Relaxed point defects in CuMg2AlSe4 (I-42m)

Each is one defect in a periodic cell, named by the atoms that it adds and removes. Nearby atoms may have rearranged, and its site needn't be the most stable one. Unless it was free, the lattice is the bulk crystal's, which may come from another functional.

Mg in place of one Se atom (Al6Cu6Mg13Se23, charge -4), relaxed in r2SCAN:
48
Lattice="2.8832 -8.6497 -5.7485 2.8832 8.6497 -5.7485 8.6497 -2.8832 5.7485" pbc="T T T"
Se 7.046 -0.994 -10.023
Mg 5.748 -2.646 -8.631
Mg 8.515 0.603 -8.117
Se 9.918 -1.524 -7.349
Se 7.2 -4.263 -7.216
Se 4.258 -1.32 -7.047
Mg 6.662 2.48 -6.859
Se 4.615 4.333 -6.729
Al 5.835 -5.635 -5.834
Cu 8.592 -2.815 -5.755
Cu 14.053 -2.866 -5.704
Al 5.861 0.131 -5.719
Cu 2.985 2.925 -5.603
Al 5.816 5.771 -4.978
Se 7.726 3.528 -4.751
Se 12.556 -1.275 -4.715
Se 7.147 -7.129 -4.494
Se 4.347 -4.275 -4.546
Se 10.096 -4.287 -4.411
Se 7.129 -1.494 -4.259
Se 4.243 1.35 -4.168
Mg 3.387 -6.703 -3.901
Se 10.356 1.272 -3.931
Mg 8.28 5.565 -3.251
Mg 5.842 3.026 -3.094
Mg 8.603 -5.762 -2.921
Mg 11.562 -2.735 -2.909
Mg 8.572 -0.022 -2.75
Mg 5.688 -2.958 -2.736
Mg 2.882 -0.072 -2.617
Mg 11.75 2.785 -2.53
Se 9.945 4.312 -1.459
Se 10.01 -7.191 -1.391
Se 7.384 -4.26 -1.295
Se 7.147 1.542 -1.298
Se 1.404 1.558 -1.287
Se 10.107 -1.415 -1.197
Se 4.251 -1.591 -1.125
Al 8.071 -8.367 -0.346
Cu 6.396 -6.567 -0.293
Cu 11.465 -5.702 -0.063
Cu 5.75 -0.021 -0.034
Al 8.61 2.952 -0.013
Al 8.721 -2.877 0.095
Se 7.209 -1.511 1.386
Se 10.041 1.576 1.361
Se 10.073 -4.328 1.489
Mg 8.606 0.054 2.868

Mg in place of one Se atom (Al6Cu6Mg13Se23, charge +1, atomic moments summing to 0.4 μB), relaxed in r2SCAN:
48
Lattice="2.8832 -8.6497 -5.7485 2.8832 8.6497 -5.7485 8.6497 -2.8832 5.7485" pbc="T T T"
Mg 5.785 -2.967 -8.638
Mg 8.241 0.349 -8.184
Se 7.205 -4.442 -7.083
Se 4.261 -1.623 -7.093
Se 9.912 -1.402 -7.126
Se 4.47 4.352 -7.1
Mg 6.447 2.506 -6.548
Al 5.928 -0.236 -6.035
Al 11.396 -0.141 -5.802
Cu 2.98 2.826 -5.753
Al 5.829 -5.859 -5.721
Cu 8.663 -2.997 -5.719
Cu 2.911 -3.004 -5.621
Se 4.564 1.357 -4.578
Se 7.18 4.35 -4.465
Se 10.114 -4.437 -4.381
Se 7.227 -1.494 -4.42
Se 12.887 -1.47 -4.447
Se 10.163 1.387 -4.364
Se 4.488 -4.406 -4.334
Se 4.349 7.257 -4.298
Se 7.072 -7.27 -4.237
Mg 2.125 -4.93 -3.835
Mg 8.638 -0.058 -2.851
Mg 2.994 0.056 -2.935
Mg 5.812 2.829 -2.856
Mg 8.59 5.835 -2.855
Mg 8.647 -5.836 -2.837
Mg 11.531 -2.968 -2.844
Mg 5.811 -2.853 -2.803
Mg 11.437 3.001 -2.791
Se 7.353 -4.241 -1.32
Se 10.132 -1.477 -1.319
Se 4.341 -1.398 -1.307
Se 1.519 1.425 -1.339
Se 7.232 1.408 -1.292
Se 9.983 4.348 -1.276
Se 10.041 -7.331 -1.24
Cu 6.001 -5.717 -0.011
Al 8.728 -2.859 0.047
Cu 0.049 -0.021 -0.001
Al 8.645 2.825 0.033
Al 2.898 -2.711 0.06
Cu 5.739 0.036 0.137
Se 10.117 1.397 1.292
Se 10.112 -4.333 1.401
Se 7.269 -1.481 1.38
Mg 8.697 -0.007 2.91

Mg in place of one Se atom (Al6Cu6Mg13Se23, charge +3, atomic moments summing to 0.5 μB), loosely relaxed in r2SCAN:
48
Lattice="2.8832 -8.6497 -5.7485 2.8832 8.6497 -5.7485 8.6497 -2.8832 5.7485" pbc="T T T"
Mg 5.712 -2.918 -8.798
Se 4.348 -1.422 -7.313
Se 10.02 -1.375 -7.268
Se 4.342 4.219 -7.211
Se 7.099 -4.146 -7.077
Al 5.791 -5.692 -5.82
Cu 8.705 -2.822 -5.814
Cu 2.91 2.897 -5.757
Cu 2.999 -2.752 -5.7
Al 4.823 -0.986 -5.053
Se 12.873 -1.459 -4.626
Mg 7.158 1.373 -4.558
Se 4.288 7.107 -4.622
Se 7.322 -7.016 -4.545
Se 10.102 -4.338 -4.55
Se 7.26 -1.29 -4.51
Se 10.025 1.308 -4.465
Se 4.482 1.444 -4.509
Se 7.078 4.227 -4.466
Se 4.518 -4.246 -4.408
Mg 6.187 -8.968 -3.589
Mg 2.558 -5.393 -3.484
Mg 11.512 -2.892 -3.008
Mg 8.757 -5.711 -2.877
Mg 11.479 2.861 -2.889
Mg 5.863 -2.764 -2.788
Mg 2.939 0.025 -2.838
Mg 8.812 -0.221 -2.68
Mg 5.542 2.993 -2.697
Se 7.248 1.461 -1.554
Se 1.512 1.541 -1.382
Se 10.051 4.304 -1.415
Se 10.11 -7.17 -1.291
Se 7.322 -4.25 -1.338
Se 4.312 -1.462 -1.265
Se 10.224 -1.596 -1.24
Al 8.607 -8.67 -0.212
Al 2.826 -2.964 -0.171
Cu 5.834 0.046 -0.056
Al 8.64 2.892 -0.107
Al 8.699 -2.882 0.072
Cu 6.139 -5.404 0.349
Se 10.006 1.427 1.201
Se 7.223 -1.452 1.308
Se 10.079 -4.306 1.406
Mg 5.763 -2.923 2.805
Mg 8.63 0.04 2.852
Cu 8.677 -2.855 5.558

Mg in place of one Se atom (Al6Cu6Mg13Se23, charge -1, atomic moments summing to 0.3 μB), relaxed in r2SCAN:
48
Lattice="2.8832 -8.6497 -5.7485 2.8832 8.6497 -5.7485 8.6497 -2.8832 5.7485" pbc="T T T"
Mg 5.747 -2.855 -8.663
Mg 8.181 0.611 -7.933
Se 7.138 -4.351 -7.075
Se 4.176 -1.606 -7.111
Se 9.925 -1.351 -7.133
Se 4.494 4.387 -7.044
Al 6.031 -0.353 -6.136
Mg 6.625 2.387 -6.136
Al 11.396 -0.045 -5.802
Al 5.74 -5.776 -5.739
Cu 8.653 -2.903 -5.721
Cu 3.035 2.882 -5.731
Se 12.845 -1.483 -4.555
Se 4.293 -4.323 -4.488
Se 4.592 1.375 -4.545
Se 10.131 -4.402 -4.445
Se 7.071 4.441 -4.355
Se 7.006 -7.205 -4.312
Se 7.135 -1.606 -4.299
Se 10.152 1.379 -4.329
Se 4.327 7.38 -4.265
Mg 2.878 -5.889 -3.108
Mg 8.589 -5.78 -2.938
Mg 11.541 -2.919 -2.883
Mg 8.601 -0.086 -2.886
Mg 3.023 0.07 -2.932
Mg 5.68 -3.018 -2.765
Mg 5.732 2.889 -2.798
Mg 8.596 5.85 -2.831
Se 9.952 -7.281 -1.37
Se 1.494 1.462 -1.4
Se 10.051 4.286 -1.382
Se 7.405 -4.203 -1.313
Se 4.304 -1.423 -1.291
Se 10.165 -1.406 -1.32
Se 7.223 1.435 -1.317
Cu 6.234 -6.143 -0.525
Cu 11.349 -5.837 -0.009
Al 8.751 -2.794 0.04
Cu 0.024 -0.033 -0.047
Al 8.67 2.858 -0.024
Al 2.812 -2.678 0.127
Cu 5.687 0.087 0.089
Se 10.111 1.441 1.281
Se 10.107 -4.253 1.388
Se 7.237 -1.437 1.351
Mg 8.712 -5.781 2.898
Mg 8.658 0.044 2.876

Mg in place of one Se atom (Al6Cu6Mg13Se23, charge -3, atomic moments summing to 0.4 μB), relaxed in r2SCAN:
48
Lattice="2.8832 -8.6497 -5.7485 2.8832 8.6497 -5.7485 8.6497 -2.8832 5.7485" pbc="T T T"
Se 7.048 -0.876 -9.952
Mg 5.781 -2.642 -8.649
Mg 8.613 0.563 -8.087
Se 9.953 -1.527 -7.276
Se 7.211 -4.265 -7.214
Se 4.216 -1.421 -7.032
Mg 6.643 2.513 -6.829
Se 4.632 4.339 -6.784
Al 5.852 -5.639 -5.831
Al 5.727 0.116 -5.817
Cu 13.979 -2.911 -5.681
Cu 8.595 -2.846 -5.727
Cu 2.999 2.944 -5.657
Al 5.866 5.76 -5.02
Se 7.673 3.637 -4.734
Se 12.55 -1.272 -4.631
Se 7.145 -7.137 -4.485
Se 4.357 -4.368 -4.435
Se 10.083 -4.319 -4.406
Se 7.099 -1.422 -4.365
Se 4.241 1.357 -4.212
Mg 3.426 -6.825 -4.012
Se 10.272 1.334 -4.018
Mg 8.36 5.605 -3.178
Mg 5.846 2.97 -3.049
Mg 8.579 -5.765 -2.894
Mg 11.535 -2.797 -2.888
Mg 5.709 -2.876 -2.771
Mg 8.563 -0.041 -2.783
Mg 2.87 -0.054 -2.634
Mg 11.751 2.769 -2.585
Se 9.958 4.278 -1.452
Se 10.005 -7.184 -1.357
Se 7.369 -4.206 -1.317
Se 7.16 1.511 -1.296
Se 1.401 1.569 -1.27
Se 10.109 -1.407 -1.225
Se 4.249 -1.565 -1.147
Cu 6.392 -6.47 -0.366
Al 8.131 -8.382 -0.297
Cu 11.468 -5.793 0.042
Cu 5.74 -0.023 -0.021
Al 8.61 2.926 -0.004
Al 8.722 -2.851 0.089
Se 7.222 -1.485 1.391
Se 10.068 1.572 1.355
Se 10.067 -4.314 1.478
Mg 8.617 0.078 2.879

Mg in place of one Cu atom (Al6Cu5Mg13Se24, charge +1), loosely relaxed in r2SCAN:
48
Lattice="2.8832 -8.6497 -5.7485 2.8832 8.6497 -5.7485 8.6497 -2.8832 5.7485" pbc="T T T"
Mg 5.747 -2.918 -8.575
Se 7.211 -4.349 -7.072
Se 4.349 -1.42 -7.076
Se 10.133 -1.439 -7.068
Se 7.18 1.406 -7.091
Se 4.331 4.355 -7.074
Al 5.809 -5.731 -5.719
Cu 8.653 -2.88 -5.736
Al 5.773 -0.005 -5.749
Se 7.186 -7.188 -4.412
Se 10.12 -4.354 -4.415
Se 4.348 -4.349 -4.422
Se 7.181 -1.421 -4.421
Se 12.9 -1.368 -4.352
Se 4.36 1.421 -4.437
Se 10.088 1.41 -4.434
Se 7.18 4.322 -4.435
Se 4.405 7.132 -4.355
Mg 8.648 -5.761 -2.867
Mg 5.773 -2.882 -2.874
Mg 2.925 -0.024 -2.924
Mg 8.64 -0.012 -2.876
Mg 5.767 2.868 -2.876
Mg 5.811 -8.632 -2.828
Mg 2.911 -5.728 -2.833
Mg 11.491 -2.908 -2.824
Se 1.525 1.521 -1.392
Se 10.014 4.246 -1.397
Se 10.068 -7.236 -1.326
Se 7.231 -4.301 -1.333
Se 4.295 -1.47 -1.328
Se 10.053 -1.46 -1.32
Se 7.22 1.447 -1.331
Al 8.62 -8.622 -0.019
Cu 5.762 -5.77 -0.034
Cu 11.528 -5.761 -0.002
Al 2.911 -2.919 -0.024
Al 8.64 -2.884 -0.003
Mg 0.002 0 -0.003
Cu 5.759 -0.006 0.002
Cu 11.528 -0.009 -0.005
Al 8.61 2.85 0.013
Se 10.057 -4.299 1.328
Se 7.228 -1.47 1.332
Se 10.075 1.48 1.318
Mg 8.663 -5.808 2.821
Mg 5.728 -2.872 2.822
Mg 8.626 0.037 2.831

Al in place of one Se atom (Al7Cu6Mg12Se23, charge +1), relaxed in r2SCAN:
48
Lattice="2.8832 -8.6497 -5.7485 2.8832 8.6497 -5.7485 8.6497 -2.8832 5.7485" pbc="T T T"
Mg 5.723 -2.804 -8.579
Se 9.981 -1.354 -7.165
Se 7.193 -4.291 -7.13
Se 4.405 4.211 -7.111
Se 4.351 -1.323 -7.021
Al 7.268 1.664 -6.492
Al 5.781 -5.7 -5.819
Cu 8.623 -2.863 -5.758
Al 5.723 5.726 -5.771
Cu 14.363 -2.897 -5.729
Cu 2.879 2.928 -5.677
Al 5.643 0.026 -5.447
Se 7.241 -7.098 -4.527
Se 4.378 -4.26 -4.515
Se 10.14 -4.281 -4.451
Se 9.994 1.343 -4.482
Se 7.129 4.192 -4.487
Se 12.874 -1.406 -4.441
Se 4.345 7.176 -4.421
Se 7.142 -1.516 -4.328
Se 4.102 1.387 -4.207
Mg 2.963 -5.737 -3.102
Mg 5.772 -8.475 -3.044
Mg 8.701 -5.735 -2.945
Mg 11.489 2.785 -2.879
Mg 8.589 5.735 -2.886
Mg 5.711 -2.916 -2.816
Mg 11.51 -2.855 -2.823
Mg 8.57 -0.082 -2.822
Mg 5.678 2.792 -2.826
Mg 2.718 -0.079 -2.708
Se 7.376 -4.2 -1.386
Se 10.06 4.283 -1.365
Se 10.028 -7.211 -1.349
Se 4.276 -1.501 -1.272
Se 10.091 -1.409 -1.273
Se 1.385 1.513 -1.26
Se 7.241 1.473 -1.319
Al 8.607 -8.667 -0.096
Cu 11.496 -5.706 -0.049
Cu 5.8 -0.018 -0.015
Al 8.649 2.905 0.008
Cu 6.089 -5.487 0.094
Al 8.705 -2.825 0.063
Se 10.017 -4.351 1.373
Se 7.205 -1.48 1.365
Se 10.058 1.522 1.361
Mg 8.636 0.025 2.872

Al in place of one Se atom (Al7Cu6Mg12Se23, charge +3), relaxed in r2SCAN:
48
Lattice="2.8832 -8.6497 -5.7485 2.8832 8.6497 -5.7485 8.6497 -2.8832 5.7485" pbc="T T T"
Mg 5.755 -2.894 -8.632
Se 7.17 -4.293 -7.074
Se 10.063 -1.465 -7.119
Se 4.336 -1.411 -7.104
Se 4.484 4.191 -7.046
Al 6.224 2.489 -6.027
Al 5.769 -5.72 -5.781
Cu 8.685 -2.96 -5.74
Al 5.684 -0.153 -5.656
Se 12.868 -1.478 -4.516
Se 10.054 1.363 -4.473
Se 4.286 7.201 -4.467
Se 7.217 -7.067 -4.431
Se 10.155 -4.367 -4.43
Se 4.435 -4.241 -4.448
Se 7.249 -1.422 -4.449
Se 7.05 4.302 -4.405
Se 4.384 1.436 -4.348
Mg 2.724 -5.587 -3.337
Mg 6.066 -8.864 -3.214
Mg 8.692 -5.716 -2.852
Mg 11.499 -2.883 -2.876
Mg 5.802 -2.812 -2.844
Mg 2.783 -0.009 -2.793
Mg 8.654 -0.027 -2.835
Mg 8.767 5.729 -2.763
Mg 5.747 2.828 -2.627
Se 10.06 -7.22 -1.329
Se 7.231 -4.27 -1.33
Se 10.066 -1.496 -1.31
Se 4.312 -1.414 -1.311
Se 7.273 1.4 -1.268
Se 1.444 1.526 -1.319
Se 10.133 4.182 -1.325
Al 8.613 -8.659 -0.1
Cu 11.515 -5.767 0.001
Al 8.642 -2.876 0.044
Al 2.862 -2.773 -0.037
Cu 11.484 -0.072 0.02
Al 8.681 2.83 0.043
Cu 5.754 0.023 0.081
Cu 5.908 -5.563 0.186
Se 10.076 -4.313 1.348
Se 10.104 1.423 1.347
Se 7.191 -1.498 1.362
Mg 8.612 -5.814 2.775
Mg 8.619 0.012 2.859
Cu 8.632 -2.858 5.637

Al in place of one Se atom (Al7Cu6Mg12Se23, charge -1), loosely relaxed in r2SCAN:
48
Lattice="2.8832 -8.6497 -5.7485 2.8832 8.6497 -5.7485 8.6497 -2.8832 5.7485" pbc="T T T"
Mg 5.742 -2.816 -8.632
Se 7.209 -4.303 -7.168
Se 9.85 -1.185 -7.163
Se 4.262 -1.458 -7.07
Se 4.636 4.08 -7.122
Al 7.339 1.582 -6.732
Al 5.8 -5.694 -5.833
Cu 8.617 -2.824 -5.766
Al 11.394 0.058 -5.796
Al 5.705 -0.005 -5.7
Cu 2.966 2.905 -5.742
Al 5.854 5.645 -5.74
Se 7.235 -7.128 -4.555
Se 12.793 -1.471 -4.569
Se 4.328 7.085 -4.556
Se 4.348 -4.33 -4.51
Se 10.102 -4.328 -4.473
Se 7.108 -1.52 -4.33
Se 4.238 1.367 -4.29
Se 10.185 1.424 -4.263
Se 7.27 4.401 -4.281
Mg 5.474 -8.366 -3.186
Mg 3.119 -6.15 -3.205
Mg 8.618 -5.735 -2.915
Mg 11.51 -2.888 -2.866
Mg 8.621 -0.069 -2.891
Mg 5.773 2.846 -2.914
Mg 5.742 -3.011 -2.809
Mg 2.844 -0.052 -2.765
Mg 11.69 2.745 -2.721
Mg 8.579 5.927 -2.747
Se 9.991 -7.235 -1.376
Se 7.258 1.458 -1.357
Se 10.063 4.278 -1.396
Se 7.338 -4.27 -1.265
Se 4.327 -1.522 -1.299
Se 10.102 -1.44 -1.29
Se 1.435 1.506 -1.322
Cu 11.439 -5.784 -0.045
Cu 5.831 -0.027 -0.038
Al 8.653 2.899 -0.032
Cu 11.501 5.747 -0.038
Cu 5.919 -5.694 0.115
Al 8.715 -2.863 0.068
Se 10.088 1.496 1.293
Se 10.066 -4.343 1.412
Se 7.25 -1.455 1.376
Mg 8.663 0.056 2.859

Al in place of one Se atom (Al7Cu6Mg12Se23, charge -3), loosely relaxed in r2SCAN:
48
Lattice="2.8832 -8.6497 -5.7485 2.8832 8.6497 -5.7485 8.6497 -2.8832 5.7485" pbc="T T T"
Mg 5.747 -2.736 -8.59
Mg 5.848 2.738 -8.571
Mg 8.414 0.384 -8.195
Se 7.123 -4.364 -7.132
Se 10.015 -1.496 -7.039
Se 4.292 -1.368 -7.049
Se 4.324 4.45 -7.039
Al 7.332 2.156 -6.492
Al 6.09 0.099 -5.923
Al 5.701 -5.766 -5.796
Al 11.407 -0.051 -5.751
Cu 8.571 -2.954 -5.672
Cu 14.362 -2.875 -5.696
Cu 2.935 2.946 -5.689
Al 5.671 5.871 -5.65
Se 7.082 -7.239 -4.529
Se 4.232 -4.361 -4.534
Se 12.884 -1.426 -4.425
Se 4.278 1.365 -4.417
Se 10.046 -4.428 -4.35
Se 7.072 -1.595 -4.306
Se 7.087 4.506 -4.334
Se 4.344 7.348 -4.326
Se 10.281 1.313 -4.145
Mg 5.696 2.877 -2.988
Mg 8.436 -5.871 -2.878
Mg 11.498 -2.889 -2.854
Mg 8.525 -0.069 -2.933
Mg 2.872 0.018 -2.874
Mg 5.631 -3.085 -2.81
Se 1.383 1.463 -1.378
Se 7.218 1.51 -1.384
Se 9.958 -7.266 -1.346
Se 7.33 -4.229 -1.263
Se 4.253 -1.49 -1.344
Se 10.083 -1.365 -1.322
Se 9.989 4.358 -1.321
Cu 6.761 -6.559 -0.593
Cu 11.449 -5.737 -0.124
Cu 5.738 0.028 -0.092
Al 8.709 -2.788 0.005
Al 8.597 2.908 0.002
Se 10.033 -4.279 1.346
Se 7.223 -1.402 1.325
Se 10.058 1.549 1.342
Mg 5.702 -2.79 2.886
Mg 8.63 0.073 2.862
Mg 8.669 -5.674 2.984

Al in place of one Se atom (Al7Cu6Mg12Se23, charge +2, atomic moments summing to 0.4 μB), relaxed in r2SCAN:
48
Lattice="2.8832 -8.6497 -5.7485 2.8832 8.6497 -5.7485 8.6497 -2.8832 5.7485" pbc="T T T"
Mg 5.717 -2.865 -8.583
Se 7.185 -4.301 -7.096
Se 10.046 -1.439 -7.131
Se 4.346 -1.333 -7.068
Se 4.394 4.186 -7.075
Al 6.978 2.169 -6.398
Al 5.764 -5.711 -5.799
Al 5.726 5.733 -5.798
Cu 8.619 -2.887 -5.737
Al 5.621 0 -5.549
Se 4.41 -4.226 -4.499
Se 12.891 -1.446 -4.478
Se 7.103 4.182 -4.472
Se 4.299 7.122 -4.464
Se 7.198 -7.078 -4.44
Se 10.124 -4.304 -4.436
Se 7.179 -1.403 -4.408
Se 10.063 1.336 -4.45
Se 4.174 1.405 -4.269
Mg 5.979 -8.825 -3.195
Mg 2.804 -5.598 -3.225
Mg 8.709 -5.729 -2.89
Mg 11.495 -2.851 -2.853
Mg 5.752 -2.823 -2.855
Mg 11.515 2.795 -2.877
Mg 2.759 -0.064 -2.75
Mg 8.597 -0.032 -2.809
Mg 5.677 2.783 -2.759
Mg 8.663 5.688 -2.849
Se 7.324 -4.193 -1.391
Se 10.052 -7.214 -1.332
Se 4.285 -1.48 -1.267
Se 10.073 -1.436 -1.29
Se 7.22 1.444 -1.278
Se 1.419 1.502 -1.281
Se 10.077 4.227 -1.339
Al 8.631 -8.672 -0.096
Cu 11.507 -5.704 -0.028
Al 8.635 2.876 0.035
Al 8.683 -2.833 0.058
Cu 5.752 0.008 0.065
Cu 11.47 0.008 0.066
Cu 6.171 -5.487 0.191
Se 10.027 -4.338 1.365
Se 7.188 -1.497 1.373
Se 10.042 1.482 1.372
Mg 8.622 -0.002 2.88
Cu 8.618 -2.9 5.698

Al in place of one Se atom (Al7Cu6Mg12Se23, charge -2, atomic moments summing to 0.3 μB), loosely relaxed in r2SCAN:
48
Lattice="2.8832 -8.6497 -5.7485 2.8832 8.6497 -5.7485 8.6497 -2.8832 5.7485" pbc="T T T"
Mg 5.757 -2.802 -8.61
Se 7.187 -4.339 -7.143
Se 4.274 -1.447 -7.068
Se 9.986 -1.344 -7.148
Se 4.478 4.247 -7.126
Al 7.387 1.609 -6.831
Al 5.77 -5.732 -5.797
Al 5.812 0.049 -5.795
Al 11.416 0.001 -5.789
Cu 8.608 -2.845 -5.746
Cu 2.969 2.916 -5.726
Al 5.796 5.687 -5.749
Se 7.216 -7.173 -4.538
Se 4.309 -4.35 -4.509
Se 12.852 -1.449 -4.528
Se 4.335 7.127 -4.512
Se 10.1 -4.352 -4.436
Se 7.096 -1.549 -4.323
Se 4.259 1.366 -4.325
Se 10.18 1.403 -4.297
Se 7.226 4.418 -4.311
Mg 5.536 -8.454 -3.017
Mg 3.05 -6.063 -3.018
Mg 8.585 -5.767 -2.904
Mg 11.546 -2.883 -2.871
Mg 8.608 -0.074 -2.932
Mg 5.759 2.849 -2.935
Mg 5.723 -3.045 -2.818
Mg 2.868 -0.04 -2.802
Mg 11.612 2.82 -2.782
Se 9.983 -7.249 -1.371
Se 7.262 1.464 -1.372
Se 10.051 4.281 -1.368
Se 7.339 -4.267 -1.262
Se 4.321 -1.523 -1.316
Se 10.121 -1.411 -1.322
Se 1.433 1.482 -1.339
Cu 11.449 -5.78 -0.068
Cu 5.821 -0.021 -0.052
Al 8.739 -2.839 0.017
Al 8.641 2.89 -0.014
Cu 11.506 5.75 -0.026
Cu 5.91 -5.669 0.128
Se 7.27 -1.45 1.345
Se 10.082 1.502 1.318
Se 10.066 -4.318 1.378
Mg 5.752 -2.785 2.942
Mg 8.659 0.052 2.868

Al in place of one Cu atom (Al7Cu5Mg12Se24, charge +2), loosely relaxed in r2SCAN:
48
Lattice="2.8832 -8.6497 -5.7485 2.8832 8.6497 -5.7485 8.6497 -2.8832 5.7485" pbc="T T T"
Mg 5.713 -2.908 -8.554
Se 7.157 -4.382 -7.075
Se 10.103 -1.456 -7.083
Se 4.344 -1.416 -7.054
Se 4.327 4.347 -7.076
Se 7.178 1.414 -7.043
Cu 8.611 -2.898 -5.751
Cu 2.886 2.859 -5.75
Al 5.787 -5.743 -5.67
Al 5.76 -0.006 -5.715
Se 7.191 -7.202 -4.419
Se 4.324 -4.352 -4.412
Se 10.11 -4.343 -4.425
Se 12.983 -1.464 -4.431
Se 7.176 -1.432 -4.414
Se 4.345 1.426 -4.407
Se 10.127 1.383 -4.426
Se 7.157 4.361 -4.418
Se 4.311 7.219 -4.425
Mg 8.643 -5.759 -2.869
Mg 5.771 -2.887 -2.868
Mg 2.918 -0.055 -2.934
Mg 8.646 -0.025 -2.883
Mg 5.763 2.875 -2.867
Mg 5.793 -8.592 -2.813
Mg 2.931 -5.747 -2.813
Mg 11.492 -2.941 -2.817
Se 10.075 -7.242 -1.339
Se 7.228 -4.307 -1.331
Se 10.078 -1.455 -1.337
Se 4.31 -1.443 -1.325
Se 1.429 1.426 -1.322
Se 7.277 1.495 -1.348
Se 10.105 4.332 -1.332
Al 8.616 -8.633 -0.073
Al 2.918 -2.905 -0.068
Cu 5.776 -5.759 -0.005
Cu 11.52 -5.765 -0.006
Al 8.654 -2.882 -0.032
Cu 5.804 0.029 -0.022
Al 8.626 2.856 0.064
Se 10.06 -4.296 1.307
Se 7.243 -1.461 1.297
Se 10.095 1.468 1.33
Mg 8.7 -5.805 2.803
Mg 5.744 -2.829 2.8
Mg 8.606 0.028 2.814
Al 8.649 -2.888 5.741

Al in place of one Cu atom (Al7Cu5Mg12Se24, charge +1, atomic moments summing to 0.4 μB), relaxed in r2SCAN:
48
Lattice="2.8832 -8.6497 -5.7485 2.8832 8.6497 -5.7485 8.6497 -2.8832 5.7485" pbc="T T T"
Al 5.803 0.034 -11.208
Mg 5.756 -2.91 -8.58
Se 7.167 -4.389 -7.072
Se 4.351 -1.408 -7.087
Se 10.08 -1.411 -7.101
Se 7.166 1.411 -7.099
Se 4.366 4.319 -7.09
Cu 8.623 -2.88 -5.766
Al 5.764 -5.774 -5.715
Al 5.764 0.006 -5.743
Cu 2.905 2.875 -5.741
Se 7.176 -7.212 -4.439
Se 4.325 -4.362 -4.442
Se 10.12 -4.33 -4.436
Se 7.187 -1.407 -4.431
Se 12.769 -1.287 -4.428
Se 4.35 1.41 -4.397
Se 10.045 1.501 -4.399
Se 7.268 4.277 -4.392
Se 4.483 7.003 -4.423
Mg 5.746 -8.64 -2.884
Mg 2.885 -5.783 -2.89
Mg 8.641 -5.757 -2.916
Mg 5.777 -2.89 -2.915
Mg 2.901 -0.059 -2.904
Mg 8.648 -0.002 -2.876
Mg 5.778 2.871 -2.865
Mg 11.491 -2.891 -2.837
Se 10.032 -7.223 -1.356
Se 7.242 -4.293 -1.373
Se 4.326 -1.491 -1.348
Se 10.066 -1.445 -1.316
Se 1.413 1.409 -1.322
Se 7.274 1.492 -1.32
Se 10.154 4.373 -1.258
Cu 5.774 -5.755 -0.078
Al 8.501 -8.529 -0.049
Cu 11.519 -5.77 -0.041
Al 3.018 -3.021 -0.045
Al 8.647 -2.885 -0.022
Cu 5.789 0.001 -0.032
Al 8.659 2.882 0.05
Se 10.061 -4.309 1.305
Se 7.228 -1.477 1.314
Se 10.08 1.462 1.347
Mg 8.598 0.012 2.846
Mg 8.693 -5.777 2.863
Mg 5.765 -2.849 2.867
